Relaxed point defects in Cu2CdGeTe3S (Cm)

Each is one defect in a periodic cell, named by the atoms that it adds and removes. Nearby atoms may have rearranged, and its site needn't be the most stable one. Unless it was free, the lattice is the bulk crystal's, which may come from another functional.

Te in place of one Cu atom (Cd6Cu11Ge6S6Te19, charge +2, atomic moments summing to 0.7 μB), relaxed in r2SCAN+rVV10:
48
Lattice="4.1187 8.4769 -5.7655 4.3263 8.4769 5.7632 8.445 -8.4769 -0.0023" pbc="T T T"
S 8.236 4.207 -4.526
S 4.095 8.041 -4.352
Ge 6.454 4.228 -3.075
Cd 6.356 8.388 -3.097
Ge 10.694 -0.132 -3.009
Cd 10.294 4.199 -2.998
Te 6.313 10.686 -1.513
Te 6.281 -2.139 -1.417
Te 10.519 -2.108 -1.385
Te 10.572 1.943 -1.385
Te 2.133 1.955 -1.421
Te 6.347 2.211 -1.443
Te 6.304 6.207 -1.389
Te 14.784 6.269 -1.397
Te 10.534 6.486 -1.4
Te 10.481 10.487 -1.434
Cu 8.387 -1.544 -0.159
Cu 8.479 14.844 -0.066
Cu 4.176 -2.359 0.036
Cu 8.432 1.942 -0.018
Cu 4.24 2.307 -0.038
Cu 12.697 2.31 -0.023
Cu 4.181 6.134 0.018
Cu 12.635 6.146 -0.027
Cu 8.404 6.573 -0.018
Cu 8.366 10.306 -0.045
Cu 12.523 10.783 0.037
Te 7.94 -6.339 0.57
Te 4.543 -0.027 1.079
Te 8.754 4.265 1.086
Te 4.53 8.469 1.082
Te 12.973 8.453 1.08
Te 8.693 12.592 1.115
S 4.194 4.202 1.187
S 12.679 4.218 1.152
S 8.384 8.444 1.211
Te 8.663 -3.682 1.325
S 8.44 0.119 1.316
Cd 10.671 -0.033 2.642
Cd 6.359 4.208 2.594
Cd 14.778 4.169 2.644
Ge 10.909 4.419 2.582
Cd 10.565 8.511 2.569
Ge 6.609 0.002 2.695
Ge 2.47 4.278 2.69
Ge 6.621 8.436 2.678
Te 10.395 2.368 4.163
Te 6.465 6.409 4.304

Te in place of one Cd atom (Cd5Cu12Ge6S6Te19, charge +2), relaxed in r2SCAN+rVV10:
48
Lattice="4.1187 8.4769 -5.7655 4.3263 8.4769 5.7632 8.445 -8.4769 -0.0023" pbc="T T T"
S 12.164 0.016 -4.73
S 8.277 4.212 -4.574
Te 6.036 8.461 -3.203
Ge 10.551 0.019 -3.087
Ge 6.5 4.221 -3.139
Cd 10.42 4.244 -3.139
Te 6.394 -2.242 -1.369
Te 10.596 -2.003 -1.447
Te 2.075 2.03 -1.39
Te 10.554 2.032 -1.435
Te 6.376 2.308 -1.359
Te 14.735 6.172 -1.395
Te 6.406 6.258 -1.366
Te 10.553 6.465 -1.447
Te 10.513 10.506 -1.439
Te 6.398 10.684 -1.374
Cu 8.345 -6.518 -0.038
Cu 4.25 -2.333 0.009
Cu 8.522 -1.888 0.023
Cu 8.479 1.876 0.036
Cu 4.204 2.312 -0.018
Cu 12.684 2.31 -0.022
Cu 4.26 6.149 -0.009
Cu 12.608 6.152 0.036
Cu 12.62 10.795 -0.036
Cu 8.411 15.035 -0.045
Cu 8.494 6.585 0.068
Cu 8.465 10.337 0.084
Te 8.692 -4.237 1.103
Te 4.629 -0.001 1.064
Te 8.682 4.232 1.123
Te 4.495 8.468 1.126
Te 12.79 8.484 1.118
Te 8.672 12.729 1.117
S 8.428 -0.013 1.249
S 4.168 4.226 1.195
S 12.57 4.21 1.214
S 8.384 8.454 1.321
Ge 2.369 4.236 2.626
Cd 10.585 -0.054 2.673
Ge 6.663 0.01 2.71
Cd 14.71 4.238 2.651
Cd 6.303 4.266 2.654
Ge 10.789 4.257 2.683
Ge 6.572 8.488 2.738
Cd 10.519 8.495 2.764
Te 10.607 2.221 4.294
Te 6.459 6.471 4.369

Te in place of one Ge atom (Cd6Cu12Ge5S6Te19, charge +2), relaxed in r2SCAN+rVV10:
48
Lattice="4.1187 8.4769 -5.7655 4.3263 8.4769 5.7632 8.445 -8.4769 -0.0023" pbc="T T T"
S 4.303 8.44 -4.897
S 8.263 4.217 -4.514
Cd 6.231 8.467 -3.19
Te 10.906 0.016 -3.05
Cd 10.425 4.241 -3.1
Ge 6.463 4.269 -3.067
Te 2.179 2.045 -1.459
Te 6.313 2.233 -1.454
Te 6.305 -2.182 -1.442
Te 14.764 6.23 -1.419
Te 6.243 6.281 -1.414
Te 10.525 6.471 -1.404
Te 10.493 10.487 -1.374
Te 6.266 10.661 -1.424
Te 10.445 -2.111 -1.182
Te 10.426 2.159 -1.179
Cu 8.555 14.957 -0.178
Cu 8.466 -6.536 -0.148
Cu 4.232 2.306 0.015
Cu 12.626 6.149 -0.002
Cu 8.377 6.58 -0.04
Cu 8.359 10.388 0.01
Cu 12.617 10.824 -0.014
Cu 4.241 -2.358 0.052
Cu 8.285 -1.935 0.13
Cu 8.273 1.916 0.141
Cu 12.631 2.345 0.06
Cu 4.171 6.097 0.092
Te 12.846 8.491 0.999
Te 8.696 -4.288 1.12
Te 4.516 -0.014 1.12
Te 8.731 4.273 1.097
Te 4.476 8.471 1.146
Te 8.695 12.72 1.098
S 8.349 8.465 1.199
S 8.364 -0.021 1.308
S 4.15 4.172 1.273
S 12.627 4.26 1.254
Cd 6.328 4.171 2.618
Cd 10.499 8.501 2.608
Ge 6.574 0.006 2.731
Cd 10.561 -0.002 2.686
Ge 2.362 4.207 2.72
Ge 10.837 4.275 2.691
Cd 14.793 4.3 2.652
Ge 6.598 8.491 2.679
Te 10.627 2.265 4.322
Te 6.575 6.418 4.255

Te in place of one Ge atom (Cd6Cu12Ge5S6Te19, charge +1, atomic moments summing to 0.8 μB), relaxed in r2SCAN+rVV10:
48
Lattice="4.1187 8.4769 -5.7655 4.3263 8.4769 5.7632 8.445 -8.4769 -0.0023" pbc="T T T"
S 4.404 8.47 -4.902
S 8.269 4.21 -4.519
Cd 6.27 8.479 -3.163
Te 10.919 -0.01 -3.103
Cd 10.407 4.203 -3.071
Ge 6.471 4.27 -3.067
Te 2.181 2.058 -1.482
Te 6.311 -2.19 -1.424
Te 6.323 2.237 -1.443
Te 14.764 6.239 -1.411
Te 6.246 6.282 -1.409
Te 10.508 6.459 -1.416
Te 10.482 10.501 -1.395
Te 6.273 10.673 -1.41
Te 10.459 -2.105 -1.188
Te 10.435 2.1 -1.194
Cu 8.476 -6.519 -0.16
Cu 8.541 14.982 -0.165
Cu 4.232 -2.364 0.043
Cu 4.232 2.3 0.001
Cu 12.612 6.143 -0.019
Cu 8.373 6.586 -0.036
Cu 8.362 10.401 0.023
Cu 12.608 10.823 -0.032
Cu 8.308 -1.954 0.137
Cu 8.288 1.912 0.147
Cu 12.629 2.346 0.066
Cu 4.176 6.106 0.102
Te 12.781 8.487 0.996
Te 4.523 -0.017 1.111
Te 8.726 4.275 1.105
Te 8.703 12.737 1.104
Te 8.673 -4.297 1.155
Te 4.472 8.473 1.153
S 8.346 8.471 1.204
S 8.357 -0.028 1.308
S 4.141 4.167 1.258
S 12.622 4.263 1.252
Cd 6.319 4.181 2.601
Cd 14.791 4.32 2.649
Cd 10.484 8.495 2.628
Ge 6.57 0.004 2.734
Cd 10.548 -0.001 2.684
Ge 2.355 4.213 2.72
Ge 10.829 4.275 2.694
Ge 6.596 8.487 2.68
Te 10.632 2.259 4.328
Te 6.558 6.414 4.251

Cu in place of one S atom (Cd6Cu13Ge6S5Te18, charge +1), loosely relaxed in r2SCAN+rVV10:
48
Lattice="4.1187 8.4769 -5.7655 4.3263 8.4769 5.7632 8.445 -8.4769 -0.0023" pbc="T T T"
Cu 12.407 0.015 -5.037
S 8.257 4.212 -4.494
Cd 5.94 8.483 -3.321
Ge 10.918 -0.01 -3.2
Ge 6.477 4.231 -3.042
Cd 10.407 4.191 -3.039
Te 6.295 6.326 -1.493
Te 6.287 10.639 -1.485
Te 6.333 -2.189 -1.383
Te 10.566 -1.966 -1.433
Te 10.53 1.933 -1.437
Te 2.173 1.978 -1.354
Te 6.352 2.218 -1.395
Te 14.736 6.29 -1.35
Te 10.569 6.452 -1.383
Te 10.525 10.505 -1.359
Cu 8.458 -6.176 -0.209
Cu 8.517 14.677 -0.225
Cu 8.452 -1.828 0.008
Cu 12.629 2.322 -0.027
Cu 4.222 6.101 -0.033
Cu 8.397 6.567 -0.048
Cu 8.36 10.324 -0.034
Cu 4.284 -2.328 0.124
Cu 8.418 1.916 0.076
Cu 4.287 2.288 0.081
Cu 12.622 6.141 0.097
Cu 12.617 10.783 0.06
Te 8.684 4.261 1.121
Te 4.468 8.453 1.108
Te 12.948 8.469 1.143
Te 8.71 -4.114 1.2
Te 4.457 -0.006 1.237
S 4.178 4.222 1.238
S 8.353 8.434 1.23
Te 8.629 12.603 1.209
S 8.377 0.017 1.298
S 12.586 4.189 1.25
Cd 10.534 8.486 2.634
Cd 10.562 0.009 2.658
Ge 2.417 4.25 2.724
Cd 6.311 4.228 2.67
Ge 10.798 4.288 2.703
Cd 14.682 4.251 2.747
Ge 6.561 8.468 2.684
Ge 6.601 0.013 2.762
Te 10.593 2.243 4.361
Te 6.557 6.462 4.373

Cu in place of one S atom (Cd6Cu13Ge6S5Te18, charge -1), loosely relaxed in r2SCAN+rVV10:
48
Lattice="4.1187 8.4769 -5.7655 4.3263 8.4769 5.7632 8.445 -8.4769 -0.0023" pbc="T T T"
S 8.259 4.211 -4.487
Cd 5.288 8.433 -4.019
Ge 6.446 4.299 -3.053
Cd 10.405 4.172 -3.016
Ge 10.997 0.04 -2.847
Te 6.273 10.462 -1.663
Te 6.236 6.481 -1.645
Te 2.226 2.05 -1.507
Te 6.327 -2.201 -1.373
Te 6.35 2.26 -1.402
Te 10.565 6.465 -1.388
Te 10.554 10.521 -1.366
Te 10.49 -2.023 -1.27
Te 14.827 6.29 -1.322
Te 10.475 2.032 -1.228
Cu 8.596 -6.612 -0.112
Cu 12.748 2.346 -0.051
Cu 8.328 6.645 -0.142
Cu 8.321 10.425 -0.103
Cu 8.631 15.109 -0.112
Cu 4.268 6.095 -0.04
Cu 4.257 -2.311 0.124
Cu 8.373 -1.978 0.131
Cu 4.263 2.246 0.062
Cu 12.65 6.178 0.075
Cu 12.675 10.764 0.066
Cu 8.359 1.924 0.157
Cu 15.611 8.465 0.514
Te 8.694 4.316 1.117
Te 4.48 8.462 1.122
Te 8.666 12.792 1.082
Te 8.676 -4.352 1.199
S 4.165 4.199 1.217
S 12.631 4.218 1.23
S 8.385 8.506 1.16
Te 4.336 -0.01 1.301
S 8.325 -0.028 1.295
Te 13.013 8.474 1.276
Cd 10.528 -0.026 2.625
Cd 6.312 4.198 2.611
Ge 6.615 8.486 2.638
Ge 6.521 0.015 2.735
Ge 2.396 4.186 2.736
Ge 10.833 4.249 2.71
Cd 14.757 4.363 2.668
Cd 10.485 8.493 2.681
Te 6.583 6.448 4.26
Te 10.701 2.164 4.41

Cu in place of one S atom (Cd6Cu13Ge6S5Te18, charge -3), relaxed in r2SCAN+rVV10:
48
Lattice="4.1187 8.4769 -5.7655 4.3263 8.4769 5.7632 8.445 -8.4769 -0.0023" pbc="T T T"
Cu 11.739 0.07 -5.321
S 8.241 4.181 -4.499
Cd 5.457 8.422 -3.843
Ge 10.654 0.11 -3.227
Cd 10.41 4.18 -3.091
Ge 6.474 4.217 -3.002
Te 6.314 10.307 -1.666
Te 6.357 6.427 -1.614
Te 10.572 -1.937 -1.474
Te 2.268 2.072 -1.521
Te 10.584 10.539 -1.452
Te 10.528 2.003 -1.358
Te 10.634 6.445 -1.428
Te 6.382 -2.267 -1.316
Te 6.348 2.259 -1.276
Te 14.956 6.598 -0.953
Cu 12.777 2.296 -0.087
Cu 4.3 6.139 -0.13
Cu 8.44 6.6 -0.094
Cu 8.387 10.285 -0.14
Cu 8.731 -6.293 -0.036
Cu 8.52 -1.892 0.038
Cu 4.271 -2.344 0.109
Cu 8.468 1.943 0.118
Cu 4.224 2.273 0.146
Cu 12.676 10.719 0.062
Cu 8.893 15.01 0.145
Cu 12.676 6.224 0.164
Te 8.742 4.307 1.142
Te 4.418 8.44 1.129
Te 8.731 12.647 1.098
S 12.637 4.185 1.183
S 4.122 4.273 1.181
S 8.344 8.451 1.213
Te 8.743 -4.16 1.286
Te 4.413 -0.025 1.285
S 8.409 0.006 1.276
Te 12.52 8.503 1.379
Cd 6.28 4.191 2.478
Cd 14.758 4.358 2.585
Cd 10.524 -0.123 2.69
Ge 6.59 0.002 2.703
Ge 6.54 8.466 2.653
Ge 10.875 4.12 2.803
Cd 10.255 8.476 2.905
Ge 2.467 4.276 2.964
Te 6.616 6.394 4.222
Te 10.776 1.951 4.585

Cu in place of one Te atom (Cd6Cu13Ge6S6Te17, charge +1), loosely relaxed in r2SCAN+rVV10:
48
Lattice="4.1187 8.4769 -5.7655 4.3263 8.4769 5.7632 8.445 -8.4769 -0.0023" pbc="T T T"
S 12.487 -0.026 -4.536
S 8.178 4.165 -4.452
Cd 6.518 8.511 -3.52
Cd 10.411 4.217 -3.069
Ge 10.735 0.012 -3.036
Ge 6.357 4.23 -3.016
Te 6.362 6.365 -1.544
Te 10.571 6.518 -1.537
Te 10.532 10.411 -1.496
Te 6.356 10.607 -1.527
Te 10.578 -1.999 -1.38
Te 10.546 2.016 -1.365
Te 14.745 6.244 -1.418
Te 6.322 -2.18 -1.319
Te 2.043 2.024 -1.312
Te 6.285 2.171 -1.309
Cu 8.48 6.561 -0.087
Cu 8.435 10.325 -0.053
Cu 4.161 -2.484 0.007
Cu 12.703 2.337 0.013
Cu 4.134 2.432 0.01
Cu 4.3 6.138 -0.019
Cu 12.631 6.146 0.003
Cu 12.632 10.808 -0.005
Cu 8.369 15.013 0.039
Cu 8.326 -6.576 0.053
Cu 8.463 -1.883 0.057
Cu 8.423 1.882 0.07
Cu 4.585 -0.012 0.74
Te 8.694 -4.238 1.136
Te 8.666 4.266 1.125
Te 12.93 8.476 1.14
Te 8.631 12.652 1.107
S 8.404 8.43 1.212
Te 4.514 8.486 1.164
S 8.316 -0.011 1.288
S 4.221 4.256 1.3
S 12.568 4.254 1.255
Ge 6.315 0.001 2.448
Cd 10.526 -0.009 2.63
Cd 10.538 8.476 2.648
Ge 2.373 4.225 2.703
Ge 10.75 4.272 2.715
Cd 14.731 4.268 2.686
Ge 6.649 8.53 2.71
Cd 6.369 4.274 2.791
Te 10.613 2.228 4.334
Te 6.429 6.566 4.456

Cu in place of one Te atom (Cd6Cu13Ge6S6Te17, charge -1), relaxed in r2SCAN+rVV10:
48
Lattice="4.1187 8.4769 -5.7655 4.3263 8.4769 5.7632 8.445 -8.4769 -0.0023" pbc="T T T"
S 12.503 -0.008 -4.496
S 8.127 4.062 -4.372
Cd 6.817 8.801 -3.763
Ge 10.703 -0.042 -3.089
Cd 10.411 4.209 -3.09
Ge 6.322 4.242 -2.915
Te 6.343 6.489 -1.644
Te 6.415 10.62 -1.555
Te 10.549 6.515 -1.548
Te 10.593 10.412 -1.528
Te 10.543 -2.055 -1.424
Te 2.006 2.039 -1.384
Te 10.497 1.961 -1.425
Te 14.788 6.302 -1.447
Te 6.189 2.186 -1.221
Te 6.168 -1.831 -0.858
Cu 12.719 2.15 -0.164
Cu 12.656 6.042 -0.1
Cu 4.312 6.084 -0.098
Cu 8.42 6.551 -0.117
Cu 8.494 10.318 -0.073
Cu 8.314 -6.586 0.04
Cu 12.661 10.723 0.039
Cu 3.969 -2.6 0.11
Cu 8.399 1.919 0.075
Cu 8.371 15.033 0.082
Cu 8.529 -1.826 0.153
Cu 3.996 2.14 0.225
Cu 4.834 -0.18 0.643
S 12.67 4.065 1.008
Te 8.75 4.296 1.12
Te 4.514 8.415 1.139
Te 12.855 8.356 1.134
Te 8.653 12.651 1.126
Te 8.728 -4.225 1.152
S 4.217 4.19 1.229
S 8.425 8.422 1.205
S 8.53 0.075 1.386
Ge 6.457 -0.008 2.402
Cd 14.671 4.24 2.563
Cd 6.419 4.246 2.663
Ge 2.424 4.264 2.694
Ge 10.996 4.648 2.667
Ge 6.643 8.504 2.691
Cd 10.512 8.456 2.745
Cd 10.677 0.207 2.791
Te 10.625 2.489 4.352
Te 6.371 6.503 4.403

Cu in place of one Te atom (Cd6Cu13Ge6S6Te17, charge -3), relaxed in r2SCAN+rVV10:
48
Lattice="4.1187 8.4769 -5.7655 4.3263 8.4769 5.7632 8.445 -8.4769 -0.0023" pbc="T T T"
S 12.483 -0.055 -4.504
S 8.102 4.251 -4.383
Cd 6.877 8.445 -3.878
Ge 10.678 -0.057 -3.12
Cd 10.381 4.285 -3.12
Ge 6.346 4.173 -2.862
Te 6.456 10.455 -1.681
Te 6.279 6.428 -1.572
Te 10.525 6.599 -1.592
Te 10.527 1.989 -1.494
Te 10.471 -2.068 -1.443
Te 1.997 2.012 -1.423
Te 14.763 6.215 -1.401
Te 10.613 10.494 -1.435
Te 6.258 2.045 -1.168
Te 6.058 -1.907 -0.786
Cu 12.785 2.137 -0.276
Cu 4.228 6.103 -0.081
Cu 12.571 6.078 -0.092
Cu 8.397 6.561 -0.123
Cu 8.449 10.304 -0.055
Cu 8.332 -6.605 0.063
Cu 8.512 1.91 0.103
Cu 4.02 2.245 0.095
Cu 12.645 10.857 0.09
Cu 8.38 14.983 0.066
Cu 8.456 -1.811 0.17
Cu 3.784 -2.157 0.399
Cu 4.989 -0.012 0.637
S 12.676 4.034 0.935
Te 8.767 4.307 1.103
Te 4.485 8.433 1.123
Te 12.829 8.414 1.116
Te 8.745 -4.238 1.159
S 4.185 4.197 1.204
S 8.426 8.41 1.238
Te 8.651 12.626 1.172
S 8.704 0.062 1.418
Ge 6.568 0.167 2.367
Cd 14.631 4.213 2.529
Cd 6.411 4.182 2.595
Ge 11.059 4.679 2.641
Ge 2.418 4.196 2.708
Ge 6.61 8.457 2.682
Cd 10.527 8.307 2.792
Cd 10.757 0.187 2.922
Te 6.339 6.414 4.299
Te 10.639 2.52 4.39

Cu in place of one Te atom (Cd6Cu13Ge6S6Te17, charge -2, atomic moments summing to 0.7 μB), relaxed in r2SCAN+rVV10:
48
Lattice="4.1187 8.4769 -5.7655 4.3263 8.4769 5.7632 8.445 -8.4769 -0.0023" pbc="T T T"
S 12.504 -0.018 -4.492
S 8.14 4.094 -4.369
Cd 6.824 8.772 -3.803
Ge 10.698 -0.037 -3.097
Cd 10.419 4.238 -3.087
Ge 6.345 4.236 -2.902
Te 6.333 6.489 -1.644
Te 6.411 10.598 -1.578
Te 10.553 6.533 -1.542
Te 10.595 10.435 -1.489
Te 10.537 -2.058 -1.438
Te 2.001 2.031 -1.421
Te 10.503 1.973 -1.438
Te 14.781 6.293 -1.424
Te 6.197 2.177 -1.212
Te 6.144 -1.817 -0.826
Cu 12.726 2.142 -0.181
Cu 12.633 6.045 -0.085
Cu 4.303 6.086 -0.097
Cu 8.409 6.555 -0.118
Cu 8.467 10.32 -0.067
Cu 8.33 -6.591 0.047
Cu 12.656 10.741 0.047
Cu 3.926 -2.561 0.108
Cu 8.419 1.93 0.082
Cu 8.377 15.018 0.092
Cu 8.529 -1.827 0.156
Cu 3.981 2.119 0.209
Cu 4.854 -0.171 0.672
S 12.668 4.05 1
Te 8.748 4.306 1.121
Te 4.503 8.412 1.135
Te 12.848 8.365 1.138
Te 8.665 12.645 1.144
Te 8.737 -4.226 1.156
S 4.197 4.175 1.202
S 8.422 8.423 1.21
S 8.595 0.077 1.384
Ge 6.49 0.032 2.394
Cd 14.664 4.231 2.546
Cd 6.399 4.204 2.631
Ge 2.427 4.265 2.7
Ge 11.015 4.669 2.667
Ge 6.629 8.484 2.685
Cd 10.695 0.214 2.828
Cd 10.507 8.437 2.759
Te 6.342 6.457 4.348
Te 10.639 2.503 4.371

Cu in place of one Ge atom (Cd6Cu13Ge5S6Te18, charge -3), loosely relaxed in r2SCAN+rVV10:
48
Lattice="4.1187 8.4769 -5.7655 4.3263 8.4769 5.7632 8.445 -8.4769 -0.0023" pbc="T T T"
S 12.484 0.01 -4.549
S 8.265 4.194 -4.546
Cd 6.095 8.499 -3.173
Cu 10.778 0.002 -3.121
Ge 6.489 4.242 -3.07
Cd 10.407 4.1 -3.033
Te 10.531 6.436 -1.476
Te 6.324 -2.193 -1.4
Te 10.595 -1.917 -1.447
Te 10.583 1.921 -1.433
Te 2.106 2.048 -1.446
Te 6.355 2.201 -1.432
Te 6.3 6.271 -1.415
Te 14.717 6.28 -1.37
Te 10.524 10.518 -1.428
Te 6.322 10.71 -1.413
Cu 8.443 -6.577 0.003
Cu 4.191 -2.35 0.014
Cu 8.498 -1.928 -0.034
Cu 8.487 1.893 -0.022
Cu 4.225 2.291 -0.025
Cu 12.623 2.363 0.001
Cu 4.155 6.098 0.019
Cu 12.573 6.199 0.048
Cu 8.427 6.558 -0.02
Cu 8.411 10.381 0.012
Cu 12.636 10.729 0.021
Cu 8.403 15.057 0.038
Te 8.664 -4.248 1.139
Te 8.688 4.239 1.128
Te 4.481 8.466 1.106
Te 8.687 12.712 1.132
Te 4.466 -0.013 1.166
S 8.39 -0.023 1.194
S 4.157 4.175 1.241
S 12.608 4.258 1.25
S 8.373 8.454 1.217
Te 12.972 8.469 1.185
Cd 10.602 8.465 2.543
Cd 10.534 -0.001 2.634
Cd 6.314 4.268 2.644
Ge 6.614 0.01 2.689
Ge 2.347 4.262 2.7
Ge 10.81 4.256 2.704
Cd 14.742 4.368 2.741
Ge 6.583 8.49 2.694
Te 10.644 2.22 4.356
Te 6.41 6.475 4.353

Cu in place of one Ge atom (Cd6Cu13Ge5S6Te18, charge -2, atomic moments summing to 0.8 μB), loosely relaxed in r2SCAN+rVV10:
48
Lattice="4.1187 8.4769 -5.7655 4.3263 8.4769 5.7632 8.445 -8.4769 -0.0023" pbc="T T T"
S 12.49 0.006 -4.557
S 8.267 4.18 -4.525
Cd 6.109 8.507 -3.176
Cu 10.778 0.028 -3.143
Ge 6.48 4.234 -3.067
Cd 10.424 4.106 -3.034
Te 10.554 -1.896 -1.465
Te 10.515 6.434 -1.47
Te 6.31 -2.201 -1.387
Te 10.589 1.913 -1.425
Te 2.121 2.054 -1.447
Te 6.359 2.204 -1.424
Te 6.295 6.275 -1.429
Te 14.714 6.278 -1.374
Te 10.538 10.505 -1.41
Te 6.327 10.714 -1.424
Cu 8.463 -6.577 -0.003
Cu 4.189 -2.366 0.032
Cu 8.485 -1.941 -0.019
Cu 8.492 1.885 -0.014
Cu 4.231 2.299 -0.015
Cu 12.633 2.361 0.001
Cu 4.152 6.114 -0.014
Cu 12.56 6.188 0.039
Cu 8.409 6.562 -0.018
Cu 8.415 10.38 0.006
Cu 12.65 10.723 0.033
Cu 8.404 15.06 0.021
Te 8.675 -4.253 1.14
Te 8.69 4.238 1.125
Te 4.484 8.473 1.109
Te 8.689 12.717 1.127
Te 4.466 -0.01 1.163
S 8.381 -0.027 1.207
S 4.157 4.202 1.222
S 12.595 4.25 1.249
Te 12.953 8.438 1.195
S 8.374 8.457 1.217
Cd 10.535 -0.001 2.635
Cd 6.317 4.266 2.648
Cd 10.582 8.463 2.574
Ge 6.608 0.005 2.693
Ge 2.36 4.271 2.699
Ge 10.804 4.261 2.707
Cd 14.739 4.363 2.719
Ge 6.59 8.494 2.692
Te 10.656 2.219 4.352
Te 6.422 6.482 4.354

Cd in place of one S atom (Cd7Cu12Ge6S5Te18, charge +2), relaxed in r2SCAN+rVV10:
48
Lattice="4.1187 8.4769 -5.7655 4.3263 8.4769 5.7632 8.445 -8.4769 -0.0023" pbc="T T T"
Cd 4.294 8.487 -5.205
S 8.214 4.213 -4.513
Ge 10.802 0.007 -3.132
Ge 6.45 4.225 -3.054
Cd 6.205 8.477 -3.087
Cd 10.343 4.193 -3.048
Te 6.306 -2.174 -1.404
Te 10.489 -1.967 -1.405
Te 2.193 1.993 -1.445
Te 10.439 1.961 -1.414
Te 6.324 2.202 -1.428
Te 6.238 6.257 -1.423
Te 14.673 6.276 -1.392
Te 10.543 6.448 -1.395
Te 10.491 10.501 -1.358
Te 6.207 10.697 -1.411
Cu 8.453 -6.006 -0.417
Cu 8.5 14.502 -0.415
Cu 8.382 6.563 -0.06
Cu 8.39 -1.827 0.04
Cu 12.518 2.322 0.004
Cu 4.133 6.101 -0.005
Cu 8.325 10.345 -0.04
Cu 4.273 -2.336 0.111
Cu 8.347 1.941 0.109
Cu 4.265 2.293 0.051
Cu 12.586 6.158 0.101
Cu 12.594 10.781 0.051
Te 8.628 4.28 1.118
Te 4.421 8.453 1.088
Te 12.904 8.478 1.13
Te 8.641 -4.119 1.192
Te 4.467 -0.005 1.197
S 4.11 4.203 1.229
S 12.52 4.205 1.243
S 8.333 8.44 1.183
Te 8.592 12.602 1.213
S 8.339 0.03 1.292
Cd 10.524 0.008 2.639
Cd 6.246 4.194 2.647
Ge 6.541 8.46 2.616
Cd 10.494 8.482 2.603
Ge 2.351 4.235 2.702
Ge 10.737 4.313 2.688
Cd 14.623 4.311 2.702
Ge 6.578 0.016 2.767
Te 10.535 2.259 4.31
Te 6.571 6.463 4.321

Cd in place of one Te atom (Cd7Cu12Ge6S6Te17, charge -2), relaxed in r2SCAN+rVV10:
48
Lattice="4.1187 8.4769 -5.7655 4.3263 8.4769 5.7632 8.445 -8.4769 -0.0023" pbc="T T T"
S 12.379 -0.052 -4.527
S 8.192 4.105 -4.362
Cd 6.375 8.498 -3.545
Ge 10.617 -0.049 -3.067
Cd 10.452 4.269 -3.062
Ge 6.391 4.234 -2.938
Te 6.423 10.583 -1.569
Te 6.29 6.391 -1.499
Te 10.555 6.57 -1.535
Te 10.467 -2.07 -1.418
Te 1.978 2.012 -1.435
Te 10.536 1.986 -1.44
Te 14.746 6.259 -1.421
Te 10.622 10.484 -1.413
Te 6.323 2.186 -1.276
Te 6.083 -1.855 -0.865
Cu 12.749 2.156 -0.186
Cu 4.071 2.527 -0.175
Cu 4.201 6.109 -0.061
Cu 12.595 6.058 -0.058
Cu 8.432 6.547 -0.091
Cu 3.87 -2.66 0.003
Cu 8.465 10.316 -0.05
Cu 8.324 -6.589 0.067
Cu 8.5 1.932 0.119
Cu 12.677 10.744 0.076
Cu 8.338 14.967 0.089
Cu 8.441 -1.827 0.175
Cd 4.503 -0.078 0.786
S 12.679 4.051 0.997
Te 8.729 -4.245 1.14
Te 8.775 4.306 1.138
Te 4.496 8.425 1.127
Te 12.817 8.365 1.146
S 4.185 4.234 1.239
S 8.417 8.421 1.207
Te 8.675 12.635 1.16
S 8.66 0.065 1.387
Ge 6.602 0.127 2.462
Cd 14.659 4.227 2.544
Cd 6.419 4.163 2.61
Ge 2.391 4.24 2.704
Ge 11.051 4.662 2.688
Ge 6.623 8.454 2.672
Cd 10.486 8.41 2.755
Cd 10.73 0.189 2.866
Te 6.272 6.409 4.298
Te 10.646 2.485 4.379

Cd in place of one Te atom (Cd7Cu12Ge6S6Te17, charge -4), loosely relaxed in r2SCAN+rVV10:
48
Lattice="4.1187 8.4769 -5.7655 4.3263 8.4769 5.7632 8.445 -8.4769 -0.0023" pbc="T T T"
S 12.41 -0.031 -4.556
S 8.352 4.266 -4.581
Cd 6.525 8.246 -3.717
Ge 10.645 -0.017 -3.093
Cd 10.438 4.309 -3.145
Ge 6.612 4.037 -2.94
Te 6.466 10.45 -1.711
Te 10.493 -2.069 -1.465
Te 1.924 2.04 -1.503
Te 10.495 2.022 -1.459
Te 6.345 6.375 -1.544
Te 10.625 6.514 -1.465
Te 14.752 6.256 -1.416
Te 10.629 10.464 -1.449
Te 6.107 -1.978 -0.92
Te 6.158 2.018 -0.898
Cu 12.797 2.145 -0.33
Cu 4.24 6.152 -0.097
Cu 8.454 6.603 -0.079
Cu 8.448 10.352 -0.076
Cu 8.289 -6.571 0.033
Cu 3.861 2.473 -0.005
Cu 12.647 6.09 0.029
Cu 12.681 10.792 0.025
Cu 3.81 -2.305 0.121
Cu 8.458 -1.832 0.129
Cu 8.366 14.979 0.066
Cu 8.497 1.901 0.195
Cd 4.732 0.057 0.741
S 12.732 3.999 0.929
Te 8.741 -4.243 1.129
Te 8.798 4.321 1.128
Te 4.515 8.468 1.084
Te 8.729 12.658 1.127
S 4.161 4.294 1.23
Te 12.802 8.434 1.16
S 8.491 8.474 1.224
S 8.732 0.006 1.411
Cd 14.735 4.245 2.443
Ge 6.678 0.021 2.503
Cd 6.414 4.148 2.571
Ge 11.118 4.657 2.618
Ge 6.647 8.473 2.63
Ge 2.392 4.221 2.72
Cd 10.809 0.164 2.879
Cd 10.526 8.484 2.896
Te 6.276 6.42 4.242
Te 10.64 2.486 4.308
